Relaxed point defects in BaRh2Se4 (Pmmn)

Each is one defect in a periodic cell, named by the atoms that it adds and removes. Nearby atoms may have rearranged, and its site needn't be the most stable one. Unless it was free, the lattice is the bulk crystal's, which may come from another functional.

One Se vacancy (Ba8Rh16Se31, charge +2), loosely relaxed in r2SCAN+rVV10:
55
Lattice="-7.5056 0 6.529 -7.5056 0 -6.529 0 -14.358 0" pbc="T T T"
Rh -7.508 -7.173 -6.521
Se -7.502 -13.154 -4.361
Se -7.523 -8.407 -4.351
Ba -9.422 -3.614 -3.39
Rh -9.391 -7.139 -3.304
Rh -9.383 -0.03 -3.302
Rh -5.629 -14.333 -3.234
Ba -5.63 -10.728 -3.156
Rh -5.631 -7.218 -3.21
Se -11.281 -5.932 -2.158
Se -7.5 -5.941 -2.169
Se -3.762 -5.942 -2.168
Se -7.489 -1.278 -2.223
Se -3.774 -1.279 -2.219
Se -11.305 -1.236 -2.145
Se -9.392 -13.163 -1.165
Se -1.872 -13.159 -1.17
Se -9.388 -8.418 -1.181
Se -1.872 -8.419 -1.182
Se -5.634 -13.166 -1.063
Se -13.135 -13.095 -1.002
Se -13.136 -8.451 -0.993
Se -5.63 -8.467 -0.997
Ba -5.632 -3.642 -0.883
Ba -13.135 -3.626 -0.815
Rh -11.234 -14.308 -0.021
Rh -0.03 -14.302 -0.02
Rh -11.259 -7.172 0.007
Rh -7.506 -7.183 0.002
Rh -3.755 -7.185 0.003
Rh -7.501 -0.007 -0.027
Rh -3.762 -0.004 -0.028
Ba -9.397 -10.704 0.901
Ba -1.864 -10.706 0.903
Se -9.378 -5.897 1.004
Se -1.884 -5.898 1.004
Se -9.412 -1.269 1.009
Se -1.854 -1.264 1.006
Se -13.137 -5.927 1.209
Se -5.63 -5.942 1.187
Se -5.63 -1.249 1.165
Se -7.523 -13.118 2.147
Se -3.738 -13.115 2.149
Se -11.263 -13.157 2.165
Se -11.245 -8.406 2.178
Se -7.515 -8.415 2.174
Se -3.747 -8.416 2.174
Ba -9.345 -3.615 3.146
Rh -9.377 -7.138 3.225
Rh -9.385 -0.035 3.228
Rh -5.63 -14.306 3.294
Rh -5.63 -7.214 3.311
Ba -5.632 -10.747 3.399
Se -7.485 -5.933 4.371
Se -7.462 -1.234 4.386

One Se vacancy (Ba8Rh16Se31, charge -2), loosely relaxed in r2SCAN+rVV10:
55
Lattice="-7.5056 0 6.529 -7.5056 0 -6.529 0 -14.358 0" pbc="T T T"
Se -7.413 -13.223 -4.458
Se -7.54 -8.418 -4.311
Rh -9.321 -0.003 -3.36
Rh -9.435 -7.133 -3.269
Ba -9.611 -3.58 -3.299
Rh -5.638 -0.073 -3.299
Rh -5.65 -7.165 -3.232
Ba -5.749 -10.853 -3.023
Se -3.729 -1.386 -2.272
Se -7.541 -5.888 -2.162
Se -3.749 -5.892 -2.185
Se -7.506 -1.314 -2.24
Se -11.38 -5.965 -2.114
Se -11.254 -1.132 -2.136
Se -8.881 -12.732 -1.519
Se -1.956 -13.147 -1.246
Se -9.407 -8.441 -1.148
Se -1.91 -8.442 -1.143
Se -5.536 -13.202 -1.002
Se -13.127 -13.051 -1.025
Se -13.175 -8.529 -1.008
Se -5.644 -8.415 -1.014
Ba -5.622 -3.581 -0.917
Rh -7.48 -14.354 -0.089
Rh -3.715 -0.137 -0.063
Rh -11.298 -7.234 0.016
Rh -7.538 -7.168 0.006
Rh -3.766 -7.151 0.002
Rh -0.03 -7.212 0.018
Ba -13.096 -2.69 0.131
Rh -11.434 -0.086 0.067
Ba -9.547 -10.906 0.85
Ba -1.764 -10.856 0.878
Se -9.44 -1.263 0.912
Se -9.442 -5.928 1.028
Se -1.883 -5.887 1.039
Se -1.781 -1.387 1.002
Se -13.162 -5.909 1.114
Se -5.658 -5.923 1.195
Se -5.653 -1.318 1.174
Se -7.535 -13.114 2.11
Se -3.696 -13.137 2.077
Se -7.575 -8.48 2.146
Se -3.724 -8.449 2.147
Se -11.323 -13.203 2.163
Se -11.295 -8.459 2.218
Ba -9.15 -3.582 3.11
Rh -9.371 -0.065 3.18
Rh -5.6 -14.283 3.252
Ba -5.613 -10.808 3.307
Rh -5.66 -7.276 3.303
Rh -9.385 -7.163 3.252
Se -7.409 -1.25 4.312
Se -7.457 -5.972 4.399
Rh -7.509 -14.298 6.47

One Se vacancy (Ba8Rh16Se31, charge +1, atomic moments summing to 0.7 μB), loosely relaxed in r2SCAN+rVV10:
55
Lattice="-7.5056 0 6.529 -7.5056 0 -6.529 0 -14.358 0" pbc="T T T"
Rh -7.505 -7.171 -6.516
Se -7.497 -13.158 -4.372
Se -7.526 -8.409 -4.344
Ba -9.426 -3.602 -3.384
Rh -5.628 -14.344 -3.273
Rh -9.392 -7.133 -3.296
Rh -9.387 -0.034 -3.307
Ba -5.63 -10.751 -3.157
Rh -5.631 -7.214 -3.208
Se -11.295 -5.924 -2.153
Se -7.5 -5.933 -2.164
Se -3.763 -5.934 -2.163
Se -7.492 -1.279 -2.222
Se -3.769 -1.28 -2.219
Se -11.305 -1.244 -2.156
Se -9.398 -13.149 -1.175
Se -1.864 -13.148 -1.179
Se -9.393 -8.418 -1.173
Se -1.869 -8.419 -1.173
Se -5.634 -13.15 -1.066
Se -13.135 -13.093 -0.996
Se -13.136 -8.459 -0.99
Se -5.631 -8.468 -0.998
Ba -5.633 -3.618 -0.883
Ba -13.135 -3.559 -0.77
Rh -11.256 -14.326 -0.01
Rh -11.262 -7.169 0.012
Rh -7.508 -7.182 0.004
Rh -3.754 -7.183 0.006
Rh -7.51 -0.007 -0.036
Rh -3.754 -0.004 -0.036
Ba -9.402 -10.734 0.899
Ba -1.859 -10.737 0.899
Se -9.38 -5.892 1.008
Se -1.883 -5.894 1.008
Se -9.407 -1.285 1.003
Se -1.859 -1.281 1.002
Se -13.137 -5.922 1.208
Se -5.631 -5.939 1.184
Se -5.631 -1.243 1.157
Se -7.524 -13.116 2.144
Se -3.737 -13.113 2.146
Se -11.267 -13.16 2.155
Se -11.24 -8.407 2.186
Se -7.522 -8.42 2.175
Se -3.74 -8.422 2.177
Ba -9.342 -3.602 3.149
Rh -9.375 -7.131 3.233
Rh -9.381 -0.037 3.22
Rh -5.63 -14.309 3.288
Rh -5.63 -7.219 3.311
Ba -5.631 -10.758 3.395
Se -7.47 -5.924 4.378
Se -7.461 -1.243 4.374
Rh -7.514 -14.323 6.518

One Se vacancy (Ba8Rh16Se31, charge -1, atomic moments summing to 0.8 μB), loosely relaxed in r2SCAN+rVV10:
55
Lattice="-7.5056 0 6.529 -7.5056 0 -6.529 0 -14.358 0" pbc="T T T"
Se -7.437 -13.199 -4.438
Se -7.541 -8.411 -4.31
Rh -9.329 -0.012 -3.35
Rh -9.437 -7.126 -3.274
Ba -9.598 -3.597 -3.31
Rh -5.619 -0.041 -3.302
Rh -5.652 -7.168 -3.223
Ba -5.733 -10.816 -3.033
Se -3.729 -1.369 -2.273
Se -7.498 -1.318 -2.25
Se -7.543 -5.892 -2.163
Se -3.749 -5.896 -2.187
Se -11.384 -5.956 -2.11
Se -11.263 -1.148 -2.135
Se -8.97 -12.808 -1.45
Se -1.917 -13.175 -1.207
Se -9.412 -8.431 -1.161
Se -1.911 -8.431 -1.157
Se -5.55 -13.249 -1.033
Se -13.124 -13.045 -1.032
Se -13.174 -8.527 -1.002
Se -5.645 -8.418 -1.005
Ba -5.62 -3.608 -0.91
Rh -3.712 -0.133 -0.054
Rh -7.484 -0.019 -0.081
Rh -11.298 -7.228 0.017
Rh -7.539 -7.168 0.003
Rh -0.03 -7.211 0.017
Rh -3.769 -7.148 0.002
Ba -13.093 -2.854 -0.037
Rh -11.442 -0.055 0.076
Ba -9.516 -10.836 0.856
Ba -1.787 -10.798 0.882
Se -9.459 -1.269 0.938
Se -9.439 -5.922 1.019
Se -1.885 -5.886 1.03
Se -1.763 -1.377 1.003
Se -13.165 -5.92 1.127
Se -5.662 -5.928 1.201
Se -5.645 -1.323 1.176
Se -7.525 -13.121 2.096
Se -3.699 -13.143 2.074
Se -3.735 -8.436 2.15
Se -11.304 -13.182 2.174
Se -7.567 -8.465 2.15
Se -11.293 -8.448 2.22
Ba -9.161 -3.597 3.117
Rh -9.384 -7.153 3.245
Rh -9.37 -0.053 3.187
Rh -5.602 -14.284 3.254
Ba -5.614 -10.79 3.308
Rh -5.661 -7.269 3.311
Se -7.415 -1.24 4.318
Se -7.453 -5.963 4.405
Rh -7.46 -14.3 6.476

One Se vacancy (Ba8Rh16Se31, charge -3, atomic moments summing to 0.8 μB), loosely relaxed in r2SCAN+rVV10:
55
Lattice="-7.5056 0 6.529 -7.5056 0 -6.529 0 -14.358 0" pbc="T T T"
Se -7.387 -13.258 -4.472
Se -7.526 -8.432 -4.325
Rh -9.315 -0.019 -3.36
Rh -9.429 -7.155 -3.273
Ba -9.601 -3.577 -3.304
Rh -5.628 -0.12 -3.262
Rh -5.651 -7.157 -3.249
Ba -5.729 -10.903 -3.033
Se -7.54 -5.893 -2.164
Se -3.749 -5.897 -2.185
Se -3.729 -1.379 -2.246
Se -7.504 -1.328 -2.222
Se -11.262 -1.159 -2.17
Se -11.366 -5.978 -2.132
Se -8.882 -12.735 -1.522
Se -2.052 -13.054 -1.326
Se -9.41 -8.457 -1.14
Se -1.898 -8.454 -1.135
Se -13.123 -13.062 -1.025
Se -13.169 -8.528 -1.009
Se -5.643 -8.429 -1.038
Se -5.556 -13.106 -0.9
Ba -5.624 -3.561 -0.92
Rh -3.728 -0.105 -0.064
Rh -7.48 -0.008 -0.08
Rh -11.295 -7.226 0.013
Rh -7.533 -7.182 -0.001
Rh -3.767 -7.166 -0.004
Rh -0.021 -7.208 0.014
Rh -11.331 -0.046 -0.004
Ba -13.127 -2.428 0.391
Ba -9.555 -10.951 0.855
Ba -1.75 -10.918 0.879
Se -9.414 -1.3 0.909
Se -9.429 -5.932 1.031
Se -1.886 -5.898 1.039
Se -1.8 -1.38 0.981
Se -13.157 -5.867 1.093
Se -5.656 -5.939 1.182
Se -5.646 -1.312 1.171
Se -11.349 -13.245 2.128
Se -7.545 -13.113 2.117
Se -3.683 -13.133 2.104
Se -7.575 -8.497 2.141
Se -3.721 -8.469 2.14
Se -11.299 -8.459 2.207
Ba -9.165 -3.578 3.131
Rh -5.604 -14.287 3.246
Rh -9.381 -7.177 3.25
Rh -9.386 -0.07 3.165
Ba -5.611 -10.827 3.308
Rh -5.657 -7.288 3.297
Se -7.425 -1.243 4.304
Se -7.459 -5.979 4.388
Rh -7.555 -14.285 6.428

One Ba vacancy (Ba7Rh16Se32, charge -2), loosely relaxed in r2SCAN+rVV10:
55
Lattice="-7.5056 0 6.529 -7.5056 0 -6.529 0 -14.358 0" pbc="T T T"
Se -7.537 -13.096 -4.387
Se -7.539 -8.448 -4.388
Rh -9.355 -7.153 -3.294
Ba -9.201 -3.592 -3.332
Rh -9.355 -0.031 -3.293
Rh -5.628 -14.278 -3.231
Ba -5.63 -10.772 -3.211
Rh -5.631 -7.265 -3.233
Se -11.247 -5.903 -2.189
Se -11.245 -1.282 -2.189
Se -7.441 -5.977 -2.143
Se -3.823 -5.975 -2.145
Se -7.439 -1.208 -2.143
Se -3.82 -1.209 -2.144
Se -9.402 -13.086 -1.182
Se -1.855 -13.087 -1.18
Se -9.405 -8.457 -1.183
Se -1.858 -8.454 -1.182
Se -13.135 -13.11 -1.015
Se -5.628 -13.024 -1.018
Se -5.631 -8.519 -1.02
Se -13.138 -8.431 -1.016
Ba -13.135 -3.592 -0.926
Rh -7.496 -14.318 -0.001
Rh -3.762 -14.318 -0.001
Rh -11.254 -7.166 -0.011
Rh -7.498 -7.227 -0.001
Rh -3.765 -7.226 -0.003
Rh -11.251 -0.02 -0.011
Ba -9.308 -10.772 0.9
Ba -1.951 -10.771 0.898
Se -9.366 -5.907 1.015
Se -1.9 -5.905 1.016
Se -9.363 -1.277 1.019
Se -1.896 -1.28 1.017
Se -5.633 -5.914 1.071
Se -5.63 -1.271 1.072
Se -13.137 -5.921 1.18
Se -13.135 -1.263 1.181
Se -11.226 -13.097 2.144
Se -11.228 -8.446 2.143
Se -7.493 -13.112 2.188
Se -3.764 -13.112 2.186
Se -7.495 -8.431 2.189
Se -3.766 -8.43 2.186
Rh -9.411 -7.152 3.235
Ba -9.562 -3.592 3.193
Rh -9.408 -0.032 3.238
Rh -5.63 -7.163 3.254
Rh -5.628 -0.02 3.255
Ba -5.628 -10.771 3.441
Se -7.519 -5.902 4.34
Se -7.516 -1.283 4.34
Rh -7.515 -7.163 6.518
Rh -7.513 -0.021 6.518

One Rh vacancy (Ba8Rh15Se32, charge -3), relaxed in r2SCAN+rVV10:
55
Lattice="-7.5056 0 6.529 -7.5056 0 -6.529 0 -14.358 0" pbc="T T T"
Rh -7.509 -0.003 -6.517
Se -7.649 -13.011 -4.428
Se -7.534 -8.488 -4.404
Ba -9.342 -3.543 -3.372
Rh -5.631 -7.269 -3.277
Rh -9.376 -7.154 -3.335
Rh -9.366 -0.062 -3.289
Ba -5.631 -11.027 -3.148
Se -7.463 -5.961 -2.212
Se -3.8 -5.961 -2.214
Se -11.263 -5.912 -2.193
Se -11.259 -1.278 -2.155
Se -7.543 -1.317 -2.089
Se -3.709 -1.317 -2.087
Se -9.354 -13.116 -1.189
Se -1.898 -13.119 -1.188
Se -9.386 -8.438 -1.21
Se -1.877 -8.438 -1.21
Se -13.137 -8.47 -1.064
Se -5.633 -8.508 -1.065
Se -13.132 -13.075 -0.98
Ba -5.626 -3.448 -0.96
Ba -13.132 -3.507 -0.867
Se -5.623 -12.72 -0.558
Rh -11.257 -7.198 -0.033
Rh -7.501 -7.197 -0.039
Rh -3.764 -7.198 -0.04
Rh -11.251 0 0.015
Rh -7.494 -14.315 0.059
Rh -3.756 -14.315 0.06
Ba -9.235 -10.824 0.833
Ba -2.026 -10.822 0.831
Se -9.389 -5.902 0.98
Se -1.878 -5.902 0.979
Se -9.367 -1.284 1.003
Se -1.886 -1.288 1.004
Se -13.138 -5.958 1.137
Se -5.632 -5.917 1.104
Se -13.132 -1.242 1.201
Se -5.627 -1.233 1.211
Se -11.115 -13.012 2.108
Se -11.234 -8.487 2.125
Se -7.539 -13.139 2.247
Se -3.716 -13.141 2.247
Se -7.503 -8.412 2.153
Se -3.757 -8.412 2.152
Rh -9.392 -7.154 3.195
Ba -9.417 -3.543 3.154
Rh -9.393 -0.061 3.241
Rh -5.627 -14.337 3.344
Ba -5.627 -10.821 3.339
Rh -5.629 -7.186 3.267
Se -7.503 -5.914 4.336
Se -7.5 -1.279 4.373
Rh -7.512 -7.197 6.496

One Rh vacancy (Ba8Rh15Se32, charge -2, atomic moments summing to 0.8 μB), relaxed in r2SCAN+rVV10:
55
Lattice="-7.5056 0 6.529 -7.5056 0 -6.529 0 -14.358 0" pbc="T T T"
Se -7.644 -13.003 -4.448
Se -7.532 -8.482 -4.405
Ba -9.326 -3.561 -3.376
Rh -5.633 -7.265 -3.276
Rh -9.376 -7.152 -3.337
Rh -9.32 -0.065 -3.29
Ba -5.631 -10.993 -3.136
Se -7.467 -5.963 -2.211
Se -3.796 -5.966 -2.214
Se -11.26 -5.914 -2.193
Se -11.242 -1.279 -2.161
Se -7.49 -1.274 -2.089
Se -3.766 -1.27 -2.087
Se -9.341 -13.117 -1.188
Se -1.908 -13.12 -1.182
Se -9.388 -8.434 -1.214
Se -1.876 -8.434 -1.214
Se -13.138 -8.465 -1.055
Se -5.633 -8.503 -1.06
Se -13.131 -13.086 -0.991
Ba -13.133 -3.527 -0.886
Ba -5.625 -3.521 -0.928
Se -5.624 -12.731 -0.519
Rh -11.244 -14.356 0.004
Rh -11.258 -7.194 -0.032
Rh -7.503 -7.197 -0.037
Rh -3.763 -7.198 -0.038
Rh -0.007 -0.001 0.002
Rh -7.486 -14.327 0.051
Rh -3.761 -14.326 0.057
Ba -9.23 -10.79 0.833
Ba -2.031 -10.789 0.834
Se -9.386 -5.899 0.979
Se -1.882 -5.899 0.979
Se -9.376 -1.286 1.004
Se -1.876 -1.292 1.002
Se -13.139 -5.952 1.138
Se -5.633 -5.93 1.12
Se -5.626 -1.251 1.207
Se -13.131 -1.241 1.176
Se -11.117 -13.002 2.086
Se -11.238 -8.48 2.125
Se -7.501 -8.408 2.157
Se -3.759 -8.407 2.156
Se -7.547 -13.162 2.255
Se -3.706 -13.163 2.258
Rh -9.392 -7.153 3.192
Ba -9.438 -3.56 3.153
Rh -9.438 -0.062 3.24
Rh -5.627 -14.351 3.339
Ba -5.627 -10.81 3.344
Rh -5.63 -7.187 3.277
Se -7.507 -5.915 4.336
Se -7.517 -1.281 4.368
Rh -7.513 -7.192 6.497

One interstitial Se atom (Ba8Rh16Se33, charge -2), loosely relaxed in r2SCAN+rVV10:
57
Lattice="-7.5056 0 6.529 -7.5056 0 -6.529 0 -14.358 0" pbc="T T T"
Se -7.552 -13.208 -4.326
Se -7.553 -8.327 -4.325
Ba -9.398 -3.589 -3.37
Rh -9.416 -7.082 -3.298
Rh -9.414 -0.096 -3.298
Rh -5.646 -7.157 -3.204
Rh -5.646 -0.02 -3.203
Ba -5.653 -10.768 -3.077
Se -11.303 -5.853 -2.168
Se -7.53 -5.895 -2.161
Se -3.762 -5.893 -2.167
Se -11.301 -1.325 -2.167
Se -7.529 -1.283 -2.161
Se -3.761 -1.283 -2.168
Se -1.868 -13.157 -1.166
Se -9.422 -13.149 -1.168
Se -9.425 -8.386 -1.168
Se -1.872 -8.378 -1.166
Se -13.149 -13.296 -1.074
Se -13.153 -8.238 -1.074
Se -5.642 -13.107 -1.001
Se -5.643 -8.427 -1.002
Ba -5.641 -3.588 -0.998
Ba -13.155 -3.588 -0.896
Rh -7.521 -7.152 -0.001
Rh -11.276 -7.087 0.013
Rh -3.773 -7.144 -0.001
Rh -0.019 -7.082 0.011
Rh -11.273 -0.09 0.012
Rh -0.014 -0.095 0.01
Rh -7.518 -0.026 -0.001
Rh -3.772 -0.033 -0.002
Se -13.165 -10.767 0.375
Ba -9.651 -10.767 0.866
Ba -1.63 -10.768 0.854
Se -9.369 -5.845 1.013
Se -1.925 -5.839 1.016
Se -9.366 -1.332 1.013
Se -1.922 -1.336 1.015
Se -5.651 -5.856 1.079
Se -5.647 -1.321 1.079
Se -13.152 -5.843 1.217
Se -13.148 -1.333 1.217
Se -11.248 -13.202 2.204
Se -7.537 -13.119 2.165
Se -3.749 -13.127 2.162
Se -7.54 -8.416 2.165
Se -3.751 -8.408 2.162
Se -11.249 -8.334 2.204
Ba -9.4 -3.588 3.148
Rh -9.386 -7.086 3.229
Rh -9.383 -0.091 3.229
Rh -5.647 -7.087 3.263
Rh -5.644 -0.09 3.264
Ba -5.635 -10.767 3.582
Se -7.501 -5.853 4.355
Se -7.498 -1.324 4.354

One interstitial Se atom (Ba8Rh16Se33, charge -1, atomic moments summing to 0.8 μB), loosely relaxed in r2SCAN+rVV10:
57
Lattice="-7.5056 0 6.529 -7.5056 0 -6.529 0 -14.358 0" pbc="T T T"
Rh -7.532 -7.061 -6.503
Rh -7.529 -0.117 -6.503
Se -7.55 -13.207 -4.339
Se -7.552 -8.328 -4.339
Ba -9.379 -3.588 -3.359
Rh -9.417 -7.093 -3.292
Rh -9.415 -0.084 -3.291
Ba -5.651 -10.767 -3.185
Rh -5.646 -7.165 -3.203
Rh -5.644 -0.012 -3.202
Se -11.305 -5.871 -2.181
Se -11.303 -1.307 -2.181
Se -7.521 -5.908 -2.146
Se -3.772 -5.908 -2.148
Se -7.519 -1.27 -2.146
Se -3.77 -1.27 -2.149
Se -9.432 -13.154 -1.161
Se -1.857 -13.157 -1.16
Se -9.434 -8.38 -1.161
Se -1.86 -8.378 -1.16
Se -13.151 -13.304 -0.972
Se -5.645 -13.068 -1.019
Se -5.645 -8.465 -1.019
Se -13.153 -8.23 -0.972
Ba -13.152 -3.589 -0.905
Ba -5.644 -3.589 -0.921
Rh -7.521 -7.174 0.002
Rh -3.773 -7.172 0.001
Rh -11.268 -7.064 0.027
Rh -11.267 -0.112 0.026
Rh -7.519 -0.003 0.001
Rh -3.773 -0.005 -0.001
Se -13.169 -10.767 0.061
Ba -9.561 -10.767 0.861
Ba -1.713 -10.768 0.854
Se -9.344 -5.842 1.023
Se -1.951 -5.84 1.023
Se -9.343 -1.334 1.023
Se -1.95 -1.335 1.023
Se -5.648 -5.916 1.114
Se -5.646 -1.261 1.114
Se -13.153 -5.819 1.236
Se -13.15 -1.358 1.237
Se -11.247 -13.203 2.19
Se -7.547 -13.107 2.17
Se -3.74 -13.11 2.169
Se -7.549 -8.429 2.171
Se -3.742 -8.426 2.17
Se -11.248 -8.333 2.19
Rh -9.383 -7.095 3.237
Ba -9.419 -3.589 3.165
Rh -9.382 -0.082 3.237
Rh -5.646 -7.15 3.273
Rh -5.644 -0.027 3.274
Ba -5.642 -10.768 3.463
Se -7.496 -5.871 4.345
Se -7.494 -1.306 4.345

One interstitial Ba atom (Ba9Rh16Se32, charge +2), loosely relaxed in r2SCAN+rVV10:
57
Lattice="-7.5056 0 6.529 -7.5056 0 -6.529 0 -14.358 0" pbc="T T T"
Se -7.565 -13.159 -4.317
Se -7.545 -8.42 -4.312
Ba -9.409 -3.612 -3.404
Rh -9.399 -7.12 -3.27
Rh -9.421 -0.101 -3.273
Rh -5.637 -7.179 -3.201
Rh -5.66 -0.038 -3.208
Ba -5.639 -10.786 -3.126
Se -7.494 -5.887 -2.157
Se -11.327 -1.331 -2.161
Se -7.511 -1.328 -2.156
Se -3.722 -5.96 -2.127
Se -11.307 -5.896 -2.149
Se -3.75 -1.257 -2.134
Se -1.912 -13.118 -1.19
Se -1.892 -8.464 -1.183
Se -9.423 -13.215 -1.123
Se -9.392 -8.361 -1.118
Se -13.152 -13.144 -1.015
Se -5.687 -13.137 -1.014
Se -13.127 -8.447 -1.007
Se -5.661 -8.435 -1.007
Ba -13.332 -3.608 -0.933
Ba -5.486 -3.618 -0.933
Rh -3.756 -14.351 0.005
Rh -0.072 -14.356 0.005
Rh -3.731 -7.224 0.015
Rh -0.048 -7.23 0.01
Rh -11.293 -7.131 0.013
Rh -7.499 -7.122 0.01
Rh -11.316 -0.097 0.005
Rh -7.526 -0.09 0.005
Ba -9.408 -10.789 0.898
Ba -1.898 -10.791 0.927
Se -9.401 -5.866 1.03
Se -1.887 -5.936 1.02
Se -9.416 -1.36 1.021
Se -1.916 -1.284 1.016
Se -13.234 -5.94 1.16
Se -5.556 -5.933 1.17
Se -13.258 -1.288 1.161
Se -5.585 -1.282 1.154
Se -11.292 -13.173 2.164
Se -7.545 -13.169 2.168
Se -3.767 -13.157 2.211
Se -11.274 -8.41 2.175
Se -7.524 -8.408 2.165
Se -3.745 -8.425 2.22
Ba -11.303 -3.608 2.224
Ba -7.52 -3.619 2.233
Rh -9.398 -7.149 3.228
Rh -9.419 -0.078 3.222
Rh -5.651 -7.187 3.329
Rh -5.675 -0.042 3.319
Ba -5.674 -10.789 3.401
Se -7.563 -5.965 4.399
Se -7.586 -1.265 4.395

One interstitial Ba atom (Ba9Rh16Se32, charge +1, atomic moments summing to 0.7 μB), relaxed in r2SCAN+rVV10:
57
Lattice="-7.5056 0 6.529 -7.5056 0 -6.529 0 -14.358 0" pbc="T T T"
Se -7.556 -13.156 -4.305
Se -7.543 -8.424 -4.304
Ba -9.408 -3.611 -3.413
Rh -9.402 -7.119 -3.272
Rh -9.415 -0.102 -3.273
Rh -5.641 -7.186 -3.198
Rh -5.654 -0.034 -3.2
Ba -5.621 -10.789 -3.136
Se -11.305 -5.881 -2.153
Se -7.5 -5.877 -2.159
Se -11.315 -1.344 -2.157
Se -7.51 -1.341 -2.156
Se -3.729 -5.966 -2.125
Se -3.745 -1.254 -2.128
Se -1.908 -13.088 -1.165
Se -1.892 -8.492 -1.165
Se -9.417 -13.214 -1.125
Se -9.398 -8.365 -1.125
Se -13.147 -13.135 -1.005
Se -5.684 -13.124 -1.009
Se -13.131 -8.453 -1.005
Se -5.67 -8.45 -1.006
Ba -13.324 -3.608 -0.952
Ba -5.491 -3.615 -0.949
Rh -3.754 -14.342 0.011
Rh -0.069 -14.347 0.013
Rh -3.738 -7.239 0.013
Rh -0.052 -7.236 0.014
Rh -11.298 -7.129 -0.002
Rh -7.503 -7.123 -0.003
Rh -11.312 -0.097 -0.002
Rh -7.517 -0.091 -0.005
Ba -9.404 -10.789 0.909
Ba -1.908 -10.79 0.964
Se -9.404 -5.855 1.009
Se -1.896 -5.941 1.015
Se -9.41 -1.368 1.006
Se -1.914 -1.282 1.014
Se -13.236 -5.935 1.159
Se -5.562 -5.934 1.164
Se -13.254 -1.29 1.161
Se -5.58 -1.286 1.157
Se -11.284 -13.161 2.152
Se -7.546 -13.162 2.158
Se -3.769 -13.156 2.227
Se -11.272 -8.42 2.157
Se -7.534 -8.417 2.155
Se -3.756 -8.425 2.231
Ba -11.293 -3.609 2.222
Ba -7.521 -3.615 2.227
Rh -9.403 -7.154 3.227
Rh -9.418 -0.069 3.225
Rh -5.658 -7.187 3.333
Rh -5.671 -0.039 3.33
Ba -5.689 -10.791 3.398
Se -7.571 -5.966 4.404
Se -7.585 -1.26 4.402

One interstitial Rh atom (Ba8Rh17Se32, charge +3), loosely relaxed in r2SCAN+rVV10:
57
Lattice="-7.5056 0 6.529 -7.5056 0 -6.529 0 -14.358 0" pbc="T T T"
Se -7.524 -8.402 -4.373
Se -7.572 -12.806 -3.79
Ba -9.399 -3.58 -3.409
Rh -9.385 -7.098 -3.348
Rh -5.665 -7.176 -3.224
Rh -9.342 -0.008 -3.247
Rh -5.618 -14.26 -3.036
Ba -5.479 -10.611 -2.932
Se -11.287 -5.919 -2.214
Se -7.522 -5.889 -2.192
Se -3.816 -5.915 -2.17
Se -3.763 -1.264 -2.11
Se -11.248 -1.22 -2.101
Se -7.465 -1.246 -2.116
Se -1.763 -13.21 -1.195
Se -9.393 -8.36 -1.223
Se -1.94 -8.383 -1.199
Se -9.298 -13.117 -1.086
Se -12.902 -12.87 -1.146
Se -13.17 -8.477 -1.044
Se -5.672 -8.346 -0.956
Se -5.556 -13.081 -0.857
Ba -13.169 -3.673 -0.938
Ba -5.659 -3.624 -0.847
Rh -11.293 -7.153 -0.052
Rh -11.193 -14.268 0.037
Rh -7.544 -7.089 -0.009
Rh -3.787 -7.102 0.006
Rh -7.453 -0.024 0.058
Rh -3.68 0 0.072
Ba -1.812 -10.733 0.835
Ba -9.411 -10.63 0.858
Se -9.454 -5.865 0.958
Se -1.868 -5.854 0.97
Se -9.382 -1.291 0.973
Se -1.737 -1.182 1.03
Rh -13.43 -13.146 1.099
Se -13.175 -5.947 1.151
Se -5.655 -5.878 1.215
Se -13.104 -1.189 1.189
Se -5.544 -1.245 1.227
Se -11.29 -8.357 2.127
Se -3.74 -8.366 2.136
Se -7.566 -8.335 2.14
Se -7.543 -13.141 2.195
Se -3.711 -13.101 2.227
Se -11.194 -12.969 2.314
Ba -9.554 -3.653 3.075
Ba -5.665 -10.656 3.178
Rh -9.441 -7.102 3.192
Rh -9.39 -0.108 3.202
Rh -5.657 -7.19 3.294
Rh -5.664 -0.005 3.352
Se -7.518 -1.421 4.086
Se -7.543 -5.922 4.33
Rh -7.459 -0.317 6.202
Rh -7.536 -7.169 6.496

One interstitial Rh atom (Ba8Rh17Se32, charge +1), loosely relaxed in r2SCAN+rVV10:
57
Lattice="-7.5056 0 6.529 -7.5056 0 -6.529 0 -14.358 0" pbc="T T T"
Se -7.538 -13.167 -4.368
Se -7.532 -8.373 -4.372
Rh -6.492 -3.598 -3.85
Ba -9.612 -3.592 -3.564
Rh -9.384 -7.079 -3.326
Rh -9.391 -0.103 -3.325
Rh -5.639 -14.354 -3.232
Ba -5.603 -10.771 -3.244
Rh -5.634 -7.188 -3.233
Se -7.444 -5.717 -2.344
Se -7.451 -1.46 -2.338
Se -11.289 -5.895 -2.18
Se -11.295 -1.288 -2.181
Se -3.754 -6.01 -2.119
Se -3.76 -1.174 -2.119
Se -1.787 -13.086 -1.2
Se -1.778 -8.455 -1.201
Se -9.383 -13.281 -1.138
Se -5.689 -13.045 -1.054
Se -5.684 -8.497 -1.054
Se -9.371 -8.259 -1.138
Ba -13.148 -3.591 -0.961
Se -13.093 -13.19 -0.933
Se -13.084 -8.352 -0.933
Ba -5.534 -3.591 -0.767
Rh -3.754 -14.249 -0.001
Rh -3.749 -7.294 -0.002
Rh -7.457 -7.093 -0.002
Rh -0.014 -7.096 0.006
Rh -11.195 -7.035 0.016
Rh -11.206 -0.151 0.018
Rh -7.466 -0.09 -0.005
Rh -0.023 -0.086 0.009
Ba -9.373 -10.77 0.809
Ba -1.912 -10.771 0.903
Se -1.951 -5.946 0.945
Se -1.958 -1.24 0.947
Se -9.309 -5.801 1.035
Se -9.317 -1.381 1.035
Se -5.543 -5.988 1.177
Se -5.552 -1.196 1.176
Se -13.248 -5.671 1.34
Se -13.254 -1.512 1.34
Se -11.239 -13.18 2.138
Se -7.509 -13.162 2.11
Se -11.233 -8.362 2.139
Se -7.502 -8.379 2.109
Se -3.731 -13.077 2.247
Se -3.725 -8.463 2.248
Rh -9.356 -7.132 3.215
Ba -9.5 -3.591 3.242
Rh -9.363 -0.05 3.216
Rh -5.624 -14.33 3.32
Rh -5.618 -7.211 3.321
Ba -5.714 -10.771 3.541
Se -7.486 -5.904 4.333
Se -7.492 -1.276 4.336
